Relaxed point defects in RuMg8Tl3F27N6H24 (R-3)

Each is one defect in a periodic cell, named by the atoms that it adds and removes. Nearby atoms may have rearranged, and its site needn't be the most stable one. Unless it was free, the lattice is the bulk crystal's, which may come from another functional.

F in place of one N atom (F28H24Mg8N5RuTl3, charge +1, atomic moments summing to 1 μB), loosely relaxed in r2SCAN:
69
Lattice="-4.9947 2.8837 7.0334 -4.9947 -2.8837 -7.0334 0 -5.7674 7.0334" pbc="T T T"
Tl -5.073 -2.961 -3.892
H -5.815 -5.192 -1.416
H -2.621 -2.507 -1.367
H -6.589 -1.033 -1.432
F -4.204 -4.233 -1.251
F -6.665 -2.851 -1.298
F -4.204 -1.485 -1.226
Mg -5.134 -2.876 -0.135
H -3.672 -6.271 0.043
H -8.612 -2.36 0.282
H -2.727 -0.131 0.361
H -7.53 -3.434 1.012
H -4.245 -0.484 1.024
F -5.886 -6.994 1.116
H -3.315 -4.343 1.124
F -5.978 -4.236 1.125
F -3.361 -3.339 1.143
N -8.392 -2.889 1.144
F -5.712 -1.376 1.136
F -8.1 0.043 1.11
F -1.101 -1.803 1.233
N -3.329 -0.045 1.196
F -3.295 -5.715 1.281
H -8.239 -2.246 1.923
H -2.885 -0.531 1.983
Mg -6.847 -5.703 2.247
H -4.172 -5.83 2.35
Mg -6.647 -0.025 2.416
Mg -1.549 -3.085 2.529
F -4.769 -5.769 3.169
F -7.476 -1.441 3.424
F -7.456 -7.179 3.469
Tl -4.996 -2.821 3.529
F -2.522 -1.53 3.467
F -4.988 0.023 3.502
F -7.475 1.443 3.521
F -7.453 -4.325 3.6
F -9.912 -2.953 3.628
F -2.492 -4.378 3.653
Mg -8.234 -2.704 4.646
Mg -3.276 -0.042 4.606
Mg -3.316 -5.84 4.752
H -7.103 -5.306 5.035
H -1.868 -3.52 5.11
H -6.027 0.297 5.147
N -6.679 -5.803 5.828
F -6.569 -2.7 5.806
F -4.041 -1.487 5.804
F -4.316 -4.411 5.861
N -1.636 -2.876 5.871
N -6.674 0.042 5.894
F -4.089 1.217 5.886
F -1.862 -5.84 5.983
H -5.752 -5.388 5.998
H -2.447 -2.264 6.017
H -6.681 -0.98 5.981
F -8.816 -3.811 6.196
H -7.275 -5.723 6.669
H -1.415 -3.412 6.726
H -6.368 0.47 6.792
Mg -4.94 -2.781 6.945
Ru -4.986 2.858 7.046
F -6.133 -4.069 8.233
F -3.448 -2.971 8.188
F -5.779 -1.536 8.282
H -3.438 -4.816 8.444
H -6.943 -3.517 8.38
H -4.186 -0.627 8.385
Tl -4.928 -2.874 11.021

F in place of one Mg atom (F28H24Mg7N6RuTl3, charge -3), loosely relaxed in r2SCAN:
69
Lattice="-4.9947 2.8837 7.0334 -4.9947 -2.8837 -7.0334 0 -5.7674 7.0334" pbc="T T T"
Tl -5.176 -2.498 -3.706
F -5.139 -5.508 -3.404
H -2.569 -2.449 -1.29
H -6.758 -1.034 -1.308
F -6.639 -2.92 -1.191
F -4.036 -1.425 -1.17
H -6.18 -4.887 -1.088
F -4.203 -4.154 -1.107
H -6.209 -6.329 -0.211
Mg -4.964 -2.728 -0.016
Ru -9.859 -0.096 -0.021
H -8.423 -2.384 0.343
H -3.807 -6.22 0.408
H -2.577 -0.266 0.532
H -3.241 -4.733 0.943
F -5.733 -7.248 1.023
F -5.83 -4.043 1.043
H -7.403 -3.498 1.14
F -5.7 -1.299 1.145
H -4.168 -0.384 1.066
N -3.355 -5.723 1.181
N -8.289 -2.95 1.189
F -3.275 -2.92 1.17
F -0.82 -1.592 1.158
F -8.146 -0.01 1.159
N -3.283 0.127 1.153
H -3.93 -5.788 2.049
H -8.252 -2.357 2.022
H -2.966 0.142 2.146
Mg -1.678 -2.933 2.44
Mg -6.615 0.037 2.378
F -6.771 -5.784 3.014
Tl -5.33 -3.313 3.398
F -4.463 -5.759 3.493
F -7.615 -1.241 3.526
F -2.683 0.771 3.53
F -7.823 -3.788 3.569
F -2.681 -1.762 3.617
F -5.099 -0.163 3.622
F -7.286 1.463 3.567
F -2.218 -4.353 3.696
H -6.707 -5.789 4.164
Mg -3.097 -5.768 4.728
Mg -8.514 -2.578 4.745
Mg -3.421 -0.376 4.758
H -6.069 0.169 5.037
H -1.765 -3.384 5.192
N -6.668 -5.829 5.433
H -5.78 -5.459 5.776
F -4.235 -4.395 5.844
F -1.658 -5.862 5.949
H -7.43 -5.3 5.857
F -9.121 -4.181 5.91
F -6.815 -2.72 5.926
F -4.304 -1.565 5.933
N -6.64 0.014 5.878
F -4.037 1.162 5.885
H -6.737 -0.999 6.01
N -1.686 -2.882 6.085
H -2.617 -2.677 6.465
H -6.204 0.435 6.706
Mg -5.179 -2.949 6.982
H -3.414 -4.642 7.946
F -3.588 -2.978 8.009
F -5.931 -4.287 8.202
F -5.825 -1.442 8.275
H -4.089 -0.707 8.311
H -7.435 -3.271 8.383
Tl -4.361 -2.911 10.464

F in place of one Ru atom (F28H24Mg8N6Tl3, charge -1), loosely relaxed in r2SCAN:
69
Lattice="-4.9947 2.8837 7.0334 -4.9947 -2.8837 -7.0334 0 -5.7674 7.0334" pbc="T T T"
Tl -4.997 -2.836 -4.837
H -5.829 -5.21 -1.409
H -2.55 -2.426 -1.38
H -6.593 -1.007 -1.385
F -4.201 -4.256 -1.246
F -6.568 -2.888 -1.248
F -4.201 -1.516 -1.246
Mg -4.99 -2.885 -0.052
F -0.011 -0.01 -0.006
H -3.676 -6.303 0.259
H -8.622 -2.313 0.264
H -2.681 -0.036 0.252
H -3.24 -4.809 0.928
H -7.534 -3.418 0.942
H -4.186 -0.413 0.929
N -3.338 -5.819 1.108
N -8.37 -2.841 1.117
N -3.265 0.013 1.105
F -5.987 -4.179 1.175
F -3.361 -3.085 1.169
F -5.623 -1.368 1.174
F -6.037 -6.835 1.251
F -1.013 -1.792 1.307
F -7.92 -0.001 1.278
H -4.019 -5.921 1.866
H -8.133 -2.19 1.871
H -2.826 -0.523 1.86
Mg -6.858 -5.608 2.423
Mg -1.691 -3.14 2.436
Mg -6.427 0.093 2.432
F -5.091 -5.76 3.416
F -2.461 -1.543 3.432
F -7.436 -1.37 3.427
Tl -4.993 -2.889 3.512
F -7.494 1.436 3.512
F -2.486 1.432 3.501
F -2.566 -4.41 3.589
F -7.525 -4.242 3.603
F -4.898 -0.013 3.603
Mg -3.564 -5.864 4.587
Mg -8.292 -2.644 4.595
Mg -3.125 -0.158 4.592
H -1.869 -3.569 5.147
H -7.146 -5.258 5.158
H -5.955 0.17 5.17
F -2.068 -5.764 5.734
F -3.939 1.09 5.749
F -4.36 -4.399 5.848
F -8.943 -3.988 5.753
F -6.618 -2.674 5.847
F -4.002 -1.577 5.85
N -6.711 -5.789 5.917
N -1.626 -2.92 5.901
N -6.637 0.061 5.926
H -5.791 -5.36 6.095
H -2.457 -2.337 6.076
H -6.733 -0.95 6.101
H -7.298 -5.738 6.767
H -1.374 -3.446 6.756
H -6.3 0.54 6.779
Mg -4.994 -2.885 7.074
F -5.781 -4.255 8.27
F -3.418 -2.88 8.271
F -5.79 -1.517 8.259
H -3.379 -4.771 8.411
H -7.425 -3.331 8.415
H -4.164 -0.555 8.424
F -4.998 -0.045 10.562
Tl -4.99 -2.894 11.865

F in place of one Ru atom (F28H24Mg8N6Tl3, charge -3), loosely relaxed in r2SCAN:
69
Lattice="-4.9947 2.8837 7.0334 -4.9947 -2.8837 -7.0334 0 -5.7674 7.0334" pbc="T T T"
Tl -5.024 -2.879 -4.01
H -6.745 -0.855 -1.626
H -2.524 -2.346 -1.387
F -4.331 -1.508 -1.329
F -4.185 -4.245 -1.241
F -6.625 -2.92 -1.246
H -5.776 -5.426 -1.111
Mg -5.035 -2.873 -0.087
H -7.209 -0.231 -0.127
H -2.739 0.01 0.048
N -3.539 -5.91 1.024
H -3.465 -4.886 1.005
H -7.574 -3.328 0.986
N -8.42 -2.749 1.043
H -4.075 -0.415 1.032
N -3.145 0.022 1.018
F -5.98 -4.162 1.139
F -3.393 -3.062 1.131
F -5.608 -1.355 1.162
H -4.501 -6.212 1.298
F -1.023 -1.688 1.276
F -8.009 -0.123 1.285
H -8.206 -1.849 1.494
F -5.936 -6.857 1.566
H -2.501 -0.529 1.592
H -2.865 -6.296 1.69
Mg -1.722 -3.056 2.397
Mg -6.481 0.139 2.383
Mg -6.881 -5.551 2.481
F -7.527 -3.986 3.347
F -2.604 -7.114 3.356
F -2.53 -1.53 3.449
F -2.672 -4.337 3.519
F -0.035 -2.85 3.512
Tl -5.004 -2.815 3.522
F -7.345 -1.229 3.54
F -4.909 0.002 3.519
F -7.554 -7.148 3.592
F -5.25 -5.543 3.607
Mg -8.293 -2.565 4.514
Mg -3.625 -5.786 4.551
Mg -3.215 -0.149 4.639
H -1.907 -3.51 5.203
H -5.895 0.349 5.282
H -7.431 -5.074 5.58
F -8.61 -4.015 5.611
F -2.176 -5.962 5.669
F -6.557 -2.573 5.831
F -4.05 -1.564 5.836
F -4.074 1.111 5.773
F -4.36 -4.357 5.871
N -6.788 -5.782 5.983
N -6.63 0.143 5.96
H -5.854 -5.374 6.09
N -1.407 -3.333 6.072
H -6.694 -0.879 6.065
H -0.769 -4.375 6.482
F -0.193 -5.325 6.779
H -2.098 -3.061 6.769
H -6.36 0.609 6.854
H -8.383 -3.424 7.113
Mg -4.995 -2.842 7.072
H -3.769 0.407 7.128
F -5.771 -4.266 8.215
F -3.378 -2.865 8.237
F -5.819 -1.498 8.285
H -3.207 -4.783 8.393
H -4.156 -0.364 8.585
Tl -5.031 -2.839 11.288

F in place of one Ru atom (F28H24Mg8N6Tl3, charge -2, atomic moments summing to 0.8 μB), loosely relaxed in r2SCAN:
69
Lattice="-4.9947 2.8837 7.0334 -4.9947 -2.8837 -7.0334 0 -5.7674 7.0334" pbc="T T T"
Tl -4.996 -2.868 -4.763
H -5.817 -5.233 -1.425
H -2.542 -2.411 -1.409
H -6.618 -1.003 -1.41
F -4.183 -4.233 -1.253
F -6.56 -2.911 -1.256
F -4.229 -1.512 -1.256
Mg -4.991 -2.885 -0.059
H -3.661 -6.33 0.243
H -8.643 -2.316 0.246
H -2.672 -0.008 0.238
H -3.257 -4.837 0.947
H -4.161 -0.413 0.95
H -7.547 -3.399 0.959
N -3.348 -5.849 1.114
N -8.384 -2.823 1.12
N -3.241 0.02 1.112
F -6.04 -6.795 1.224
F -5.998 -4.154 1.173
F -3.386 -3.116 1.171
F -1.075 -1.831 1.24
F -5.59 -1.374 1.17
F -7.862 -0.023 1.235
H -2.779 -0.521 1.846
H -4.045 -5.971 1.852
H -8.152 -2.152 1.856
Mg -6.857 -5.617 2.426
Mg -1.692 -3.133 2.433
Mg -6.427 0.096 2.431
F -5.101 -5.717 3.437
F -2.484 -1.565 3.444
F -7.393 -1.374 3.443
Tl -4.993 -2.883 3.513
F -2.594 -4.399 3.577
F -7.503 -4.209 3.581
F -4.884 -0.049 3.585
Mg -3.558 -5.866 4.588
Mg -8.293 -2.638 4.593
Mg -3.127 -0.152 4.592
H -7.197 -5.255 5.171
H -1.841 -3.613 5.168
H -5.936 0.208 5.176
F -2.122 -5.743 5.783
F -8.903 -3.943 5.789
F -3.94 1.032 5.793
N -6.738 -5.792 5.91
F -4.393 -4.393 5.851
N -1.605 -2.942 5.902
F -6.597 -2.651 5.851
F -3.989 -1.609 5.852
N -6.633 0.083 5.914
H -5.819 -5.359 6.074
H -2.441 -2.363 6.064
H -6.723 -0.929 6.077
H -7.31 -5.761 6.782
H -1.344 -3.446 6.778
H -6.319 0.56 6.787
F -4.996 2.88 7.027
Mg -4.993 -2.884 7.083
F -5.752 -4.258 8.279
F -3.424 -2.856 8.277
F -5.802 -1.539 8.277
H -3.36 -4.772 8.437
H -7.439 -3.353 8.438
H -4.173 -0.534 8.442
F -7.486 -4.326 10.545
F -2.499 -4.325 10.543
F -4.994 -0.009 10.55
Tl -4.99 -2.894 11.809

F in place of one H atom (F28H23Mg8N6RuTl3, charge -2), loosely relaxed in r2SCAN:
69
Lattice="-4.9947 2.8837 7.0334 -4.9947 -2.8837 -7.0334 0 -5.7674 7.0334" pbc="T T T"
Tl -4.995 -2.978 -3.667
F -7.356 -1.469 -3.46
H -6.011 -5.201 -1.347
H -2.527 -2.378 -1.339
F -4.157 -1.501 -1.317
F -4.21 -4.321 -1.233
F -6.585 -2.858 -1.183
H -6.519 -0.932 -1.238
Mg -4.947 -2.915 -0.009
H -2.783 -0.091 0.197
H -8.374 -2.353 0.314
H -3.004 -4.874 0.573
F -6.121 -7.223 0.983
H -7.417 -3.537 1.046
H -4.25 -0.358 0.983
F -3.276 -2.895 1.099
F -0.88 -1.553 1.137
F -5.741 -1.433 1.138
N -3.313 0.041 1.07
F -5.837 -4.297 1.167
N -8.232 -2.92 1.155
F -8.223 -0.046 1.172
H -2.793 -5.928 1.758
H -2.831 -0.41 1.848
H -8.063 -2.313 1.962
Mg -6.418 -5.783 2.428
Mg -1.704 -2.942 2.356
Mg -6.577 -0.03 2.388
F -4.409 -6.52 2.56
F -7.536 -1.451 3.404
F -2.549 -4.362 3.519
F -7.626 -4.277 3.52
F -2.48 -1.437 3.454
F -0.087 -2.899 3.554
Tl -4.962 -2.831 3.573
F -4.931 -0.002 3.621
F -7.304 1.319 3.602
F -5.376 -5.189 4.074
Mg -3.553 -5.938 4.293
Mg -8.39 -2.843 4.63
Mg -3.228 -0.026 4.686
H -1.959 -3.568 5.097
H -5.984 0.276 5.091
H -7.162 -5.29 5.208
F -6.616 -2.678 5.534
F -1.806 -5.804 5.813
F -9.164 -4.241 5.82
N -1.818 -2.921 5.879
F -4.071 -1.389 5.88
H -6.737 -0.983 5.855
N -6.622 0.04 5.856
F -3.998 1.372 5.888
N -6.698 -5.715 6.014
H -2.683 -2.367 6.005
H -5.791 -5.231 6.12
F -4.357 -4.171 6.107
H -1.629 -3.47 6.736
H -6.238 0.374 6.747
H -7.284 -5.666 6.856
Ru -0.031 -5.781 6.989
Mg -5.393 -2.928 7.196
H -8.185 -3.56 7.353
N -7.574 -2.89 7.816
H -3.386 -4.709 8.268
F -5.596 -1.298 8.304
H -4.079 -0.609 8.339
F -5.635 -4.477 8.403
F -3.28 -2.925 8.417
Tl -4.889 -2.9 10.589

F in place of one H atom (F28H23Mg8N6RuTl3, charge -4), loosely relaxed in r2SCAN:
69
Lattice="-4.9947 2.8837 7.0334 -4.9947 -2.8837 -7.0334 0 -5.7674 7.0334" pbc="T T T"
Ru -4.878 -2.508 -6.11
Tl -4.994 -2.798 -3.584
H -2.367 -2.445 -1.647
F -4.033 -4.344 -1.189
F -4.191 -1.413 -1.171
H -5.528 -5.313 -1.138
F -6.724 -2.931 -1.078
H -7.021 -0.373 -0.306
Mg -4.934 -2.937 -0.111
H -2.799 -0.087 0.117
F -4.268 -6.43 0.383
H -7.504 -3.247 0.945
H -4.208 -0.611 0.918
N -8.449 -2.865 1.048
F -7.871 -0.382 1.008
N -3.345 -0.063 0.999
F -5.915 -4.235 1.118
F -3.304 -2.945 1.143
F -0.884 -1.625 1.053
F -5.617 -1.506 1.153
H -8.454 -2.204 1.823
H -2.779 -0.433 1.766
H -3.529 -6.45 1.907
H -3.46 -4.872 1.859
Mg -6.81 -5.669 2.305
Mg -1.62 -2.864 2.314
Mg -6.521 -0.071 2.331
N -3.076 -5.657 2.377
F -7.45 -4.132 3.274
F -2.469 -1.327 3.32
F -9.925 -2.802 3.389
F -7.358 -1.52 3.42
Tl -4.974 -2.935 3.462
F -4.905 -0.146 3.474
F -5.312 -5.686 3.605
F -7.374 1.049 3.682
F -2.379 -3.839 3.783
Mg -3.48 -5.807 4.462
Mg -8.268 -2.807 4.573
Mg -3.22 -0.076 4.608
H -1.748 -3.284 5.042
H -6.604 -6.541 5.135
F -8.901 -4.446 5.251
H -5.819 -0.106 5.278
H -7.549 -5.198 5.497
F -1.986 -5.77 5.647
F -4.138 1.166 5.706
N -6.739 -5.785 5.799
F -4.329 -4.36 5.816
F -6.62 -2.817 5.786
F -4.087 -1.56 5.786
H -5.877 -5.238 5.856
N -1.477 -2.822 5.931
N -6.613 -0.019 5.912
H -2.148 -2.082 6.123
H -6.911 -0.946 6.219
H -1.489 -3.499 6.716
H -6.323 0.567 6.721
Mg -5.064 -2.915 7.005
H -3.736 0.522 7.22
F -1.593 -4.203 8.076
H -3.558 -4.858 8.243
F -5.784 -4.38 8.188
F -3.542 -2.761 8.232
F -5.844 -1.454 8.171
H -4.107 -0.741 8.28
H -7.106 -2.816 9.102
F -2.622 -4.258 10.53
Tl -5.124 -3.017 10.857

F in place of one H atom (F28H23Mg8N6RuTl3, charge -3, atomic moments summing to 1 μB), loosely relaxed in r2SCAN:
69
Lattice="-4.9947 2.8837 7.0334 -4.9947 -2.8837 -7.0334 0 -5.7674 7.0334" pbc="T T T"
Tl -4.915 -2.997 -3.96
F -7.342 -1.46 -3.479
H -6.053 -5.228 -1.494
H -2.563 -2.402 -1.431
F -4.26 -1.587 -1.391
F -4.205 -4.339 -1.241
F -6.572 -2.907 -1.173
H -6.411 -0.91 -1.247
Mg -4.944 -2.959 -0.038
H -2.884 0.005 0.047
H -8.395 -2.33 0.321
H -2.943 -4.93 0.754
F -6.216 -7.144 0.933
H -7.418 -3.513 1.03
H -4.199 -0.448 1.017
N -3.299 0.038 1.002
F -3.297 -2.953 1.081
F -1.011 -1.587 1.081
F -5.868 -4.29 1.175
N -8.221 -2.888 1.167
F -5.625 -1.472 1.175
F -7.935 -0.086 1.266
H -2.671 -0.401 1.672
H -2.691 -6.119 1.8
H -8.008 -2.271 1.954
Mg -6.511 -5.752 2.419
Mg -1.73 -2.935 2.351
F -4.467 -6.478 2.499
Mg -6.439 -0.066 2.452
F -2.602 -4.353 3.409
F -7.465 -1.475 3.443
F -2.472 -1.431 3.443
F -7.643 -4.274 3.517
F -0.093 -2.909 3.565
F -7.33 1.287 3.566
Tl -4.946 -2.842 3.659
F -4.889 0.011 3.691
F -5.409 -5.188 4.076
Mg -3.618 -5.976 4.235
Mg -8.367 -2.82 4.635
Mg -3.16 -0.012 4.687
H -2.05 -3.637 5.134
H -5.964 0.268 5.141
H -7.214 -5.32 5.295
F -2.278 -5.676 5.609
F -6.622 -2.635 5.581
N -1.847 -2.921 5.837
F -9.06 -4.172 5.856
F -4.031 -1.358 5.876
H -6.758 -0.986 5.871
N -6.664 0.043 5.852
F -3.901 1.35 5.915
H -2.697 -2.344 5.973
N -6.667 -5.725 6.055
H -5.798 -5.165 6.124
F -4.452 -4.088 6.13
H -1.61 -3.413 6.723
H -6.36 0.416 6.764
H -7.21 -5.75 6.937
Ru -0.058 -5.757 6.956
H -8.089 -3.578 7.339
Mg -5.33 -2.911 7.349
N -7.494 -2.958 7.885
H -3.436 -4.739 8.273
F -5.592 -1.246 8.32
F -3.361 -2.863 8.406
H -4.061 -0.573 8.396
F -5.525 -4.472 8.516
Tl -5.023 -2.868 10.866

F in place of one Tl atom (F28H24Mg8N6RuTl2, charge -2), loosely relaxed in r2SCAN:
69
Lattice="-4.9947 2.8837 7.0334 -4.9947 -2.8837 -7.0334 0 -5.7674 7.0334" pbc="T T T"
F -4.309 -4.001 -3.89
H -6.558 -0.914 -1.477
H -2.594 -2.564 -1.446
H -5.86 -5.136 -1.301
F -6.65 -2.794 -1.17
F -4.127 -1.488 -1.185
F -4.255 -4.337 -1.133
Mg -5.022 -2.864 -0.044
H -3.662 -6.201 0.241
H -2.755 -0.126 0.322
H -8.507 -2.257 0.369
F -0.963 -1.575 1.036
F -8.147 0.088 1.03
F -5.918 -7.094 1.112
N -3.337 -5.8 1.137
H -3.292 -4.776 1.067
F -5.717 -1.357 1.141
H -4.216 -0.452 1.098
F -5.937 -4.231 1.196
F -3.34 -2.991 1.16
N -3.295 0.002 1.187
N -8.471 -2.675 1.304
H -7.525 -3.019 1.483
H -3.975 -6.058 1.896
H -8.809 -1.942 2.042
H -2.791 -0.417 1.976
Mg -6.69 -5.733 2.368
Mg -1.666 -2.916 2.357
Mg -6.667 0.002 2.38
F -7.486 -7.167 3.511
F -5.01 -5.769 3.453
F -2.553 -4.39 3.541
F -7.539 -4.267 3.527
Tl -4.954 -2.907 3.549
F -2.486 -1.454 3.458
F -7.453 1.432 3.51
F -0.207 -3.296 3.596
F -7.009 -1.51 3.579
F -4.902 0.021 3.553
Mg -8.549 -2.505 4.377
Mg -3.406 -5.874 4.627
Mg -3.195 -0.011 4.645
H -7.116 -5.173 5.042
H -1.794 -3.464 5.048
H -6.021 0.111 5.038
N -6.658 -5.691 5.803
N -6.661 -0.052 5.822
F -1.81 -5.785 5.877
F -4.223 -4.397 5.894
F -9.107 -4.179 5.887
N -1.675 -2.868 5.873
F -6.603 -2.786 5.925
F -4.047 -1.476 5.883
F -4.07 1.349 5.875
H -5.73 -5.279 5.957
H -2.524 -2.303 6.009
H -6.715 -1.073 5.969
H -7.225 -5.612 6.663
H -1.493 -3.449 6.704
H -6.321 0.425 6.671
Mg -4.992 -2.882 7.055
F -3.365 -2.92 8.241
F -5.786 -1.454 8.22
F -5.824 -4.283 8.26
H -4.124 -0.584 8.345
H -3.416 -4.762 8.385
H -7.402 -3.296 8.37
Tl -4.985 -2.932 10.685
Ru -4.998 -2.864 14.034

N in place of one F atom (F26H24Mg8N7RuTl3, charge -2), loosely relaxed in r2SCAN:
69
Lattice="-4.9947 2.8837 7.0334 -4.9947 -2.8837 -7.0334 0 -5.7674 7.0334" pbc="T T T"
Tl -4.937 -2.973 -3.42
H -5.092 -4.773 -1.254
H -6.586 -1.003 -1.274
H -2.714 -3.463 -1.177
F -6.68 -2.726 -1.179
F -4.213 -1.375 -1.17
N -4.151 -4.335 -1.144
H -3.791 -4.822 -0.272
H -1.658 -2.416 -0.299
Mg -4.969 -2.841 0.051
H -8.508 -2.33 0.293
H -2.733 -0.114 0.325
H -3.673 -6.692 0.933
H -7.505 -3.479 1.018
H -4.223 -0.416 1.036
N -8.344 -2.893 1.134
F -5.895 -7.214 1.246
N -3.356 -5.759 1.167
F -0.898 -1.553 1.189
F -5.76 -1.362 1.16
F -8.208 -0.062 1.159
N -3.304 0.019 1.168
F -5.97 -4.209 1.271
F -3.347 -2.761 1.273
H -8.188 -2.278 1.939
H -3.872 -5.478 1.988
H -2.849 -0.43 1.968
Mg -6.662 -5.775 2.348
Mg -6.599 0.027 2.349
Mg -1.691 -2.956 2.369
F -7.437 -1.506 3.387
F -7.502 -4.381 3.538
F -2.508 -4.363 3.542
Tl -4.975 -2.898 3.512
F -2.477 -1.41 3.484
F -4.966 -0.023 3.512
F -5.047 -5.746 3.56
F -7.456 1.371 3.607
Mg -3.386 -5.78 4.682
Mg -8.293 -2.911 4.681
Mg -3.307 -0.038 4.666
H -7.092 -5.334 5.04
H -1.808 -3.423 5.087
H -6.763 0.58 5.074
F -9.091 -4.413 5.76
F -6.562 -2.95 5.769
H -5.974 -0.709 5.786
F -4.137 1.335 5.845
N -6.664 -5.751 5.871
F -1.779 -5.844 5.876
F -4.223 -4.384 5.889
N -1.59 -2.826 5.875
F -4.211 -1.432 5.866
N -6.764 -0.066 5.869
H -5.731 -5.34 5.992
H -2.45 -2.348 6.114
H -7.246 -5.554 6.691
H -1.369 -3.439 6.651
Mg -5.014 -2.92 7.027
Ru -5.014 2.842 7.042
F -5.784 -4.33 8.232
F -5.757 -1.457 8.215
F -3.377 -2.93 8.261
H -4.178 -0.592 8.333
H -3.409 -4.742 8.365
H -7.378 -2.949 8.466
F -4.949 -0.069 10.443
F -2.528 -4.317 10.559
Tl -4.999 -2.873 10.615

N in place of one Mg atom (F27H24Mg7N7RuTl3, charge -1), loosely relaxed in r2SCAN:
69
Lattice="-4.9947 2.8837 7.0334 -4.9947 -2.8837 -7.0334 0 -5.7674 7.0334" pbc="T T T"
F -5.03 -5.585 -3.485
Tl -5.102 -2.732 -3.481
H -6.683 -0.952 -1.537
F -6.59 -2.836 -1.281
H -2.568 -2.442 -1.27
F -4.24 -4.216 -1.248
F -4.072 -1.468 -1.229
H -5.927 -5.1 -1.101
Ru -9.907 -0.069 -0.076
Mg -4.971 -2.775 -0.029
H -3.764 -6.053 0.407
H -8.311 -2.497 0.383
H -2.847 -0.246 0.377
F -5.522 -7.138 0.925
F -5.764 -4.135 1.032
H -3.212 -4.63 1.079
F -3.257 -2.877 1.138
F -0.766 -1.536 1.137
F -5.802 -1.326 1.098
H -4.353 -0.433 1.088
F -8.221 -0.015 1.082
N -3.351 -5.635 1.242
H -7.338 -3.634 1.187
N -8.202 -3.054 1.236
N -3.427 0.002 1.181
H -8.131 -2.424 2.042
H -2.96 -0.332 2.028
H -3.984 -5.738 2.064
N -6.34 -7.288 2.174
Mg -6.664 0.032 2.344
Mg -1.634 -2.883 2.387
Tl -5.168 -3.172 3.379
F -7.629 -1.346 3.448
F -2.491 -1.426 3.48
F -7.48 1.419 3.516
F -4.701 -5.655 3.565
F -2.348 -4.261 3.628
F -5.098 -0.06 3.565
F -7.588 -4.141 3.664
F -2.778 1.347 3.784
Mg -3.194 -5.743 4.675
Mg -8.395 -2.744 4.692
Mg -3.422 -0.157 4.693
H -7.03 -5.211 4.85
H -6.096 0.145 5.006
H -1.691 -3.565 5.277
N -6.635 -5.71 5.671
H -5.662 -5.399 5.798
H -2.614 -2.278 5.77
F -4.162 -1.547 5.84
F -1.685 -5.818 5.908
F -4.213 -4.399 5.874
F -9.132 -4.21 5.871
F -6.751 -2.74 5.902
N -6.651 -0.017 5.855
N -1.761 -2.815 5.971
H -6.768 -1.033 5.969
F -4.135 1.177 6.01
H -7.167 -5.495 6.518
H -6.169 0.356 6.678
H -1.895 -3.158 6.925
Mg -5.087 -2.922 6.992
F -3.528 -3.047 8.112
F -5.974 -4.278 8.188
F -5.78 -1.407 8.225
H -3.494 -4.73 8.254
H -4.04 -0.759 8.369
H -7.446 -3.21 8.455
Tl -4.67 -2.873 10.441

N in place of one Mg atom (F27H24Mg7N7RuTl3, charge -3), loosely relaxed in r2SCAN:
69
Lattice="-4.9947 2.8837 7.0334 -4.9947 -2.8837 -7.0334 0 -5.7674 7.0334" pbc="T T T"
Tl -5.035 -2.891 -3.318
F -6.756 -2.76 -1.466
F -4.087 -1.469 -1.412
F -4.143 -4.437 -1.337
H -6.652 -1.088 -1.333
H -5.675 -5.054 -1.162
H -2.751 -2.387 -1.177
H -3.807 -6.041 0.276
H -4.661 -2.1 0.364
H -2.621 0.099 0.494
H -6.286 -2.668 0.651
N -8.124 -2.807 1.046
N -5.442 -2.193 1.022
F -5.96 -0.828 0.977
N -3.399 -5.701 1.148
H -3.319 -4.654 1.125
H -8.262 -3.806 1.143
N -3.369 -0.2 1.105
F -5.858 -7.186 1.199
F -0.823 -1.536 1.179
F -8.282 0.152 1.224
F -5.821 -4.585 1.337
F -3.073 -3.16 1.345
H -4.014 -5.956 1.922
H -8.389 -2.392 1.93
H -2.926 -0.479 1.971
Mg -6.748 -5.851 2.361
Mg -1.527 -2.927 2.401
Mg -6.757 0.17 2.469
Tl -4.918 -2.999 3.32
F -2.482 -7.058 3.527
F -5.012 -5.827 3.545
F -9.914 -2.938 3.53
F -2.468 -1.511 3.549
F -7.424 -1.39 3.511
F -7.493 -4.39 3.597
F -5.107 0.017 3.566
F -2.389 -4.283 3.697
Mg -8.236 -2.855 4.63
Mg -3.402 -0.051 4.609
Mg -3.364 -5.703 4.739
H -7.094 -5.389 4.962
H -1.737 -3.296 5.152
H -6.214 0.209 5.178
F -4.227 1.387 5.739
N -6.722 -5.821 5.813
F -1.684 -5.747 5.789
F -9.104 -4.242 5.844
F -4.135 -1.474 5.836
F -4.269 -4.357 5.917
F -6.659 -2.813 5.888
H -5.798 -5.418 6.006
N -1.555 -2.728 5.985
N -6.811 0.05 5.991
H -2.349 -2.101 6.141
H -6.918 -0.958 6.13
H -7.354 -5.627 6.595
H -1.434 -3.334 6.803
H -6.377 0.47 6.823
Mg -4.986 -2.845 7.034
Ru -4.997 2.878 7.032
H -3.803 0.403 7.398
F -3.374 -2.9 8.212
H -3.911 -5.137 8.34
F -5.94 -4.153 8.284
H -7.468 -3.243 8.297
F -5.738 -1.478 8.259
F -2.622 -4.31 10.515
Tl -4.988 -2.846 10.568
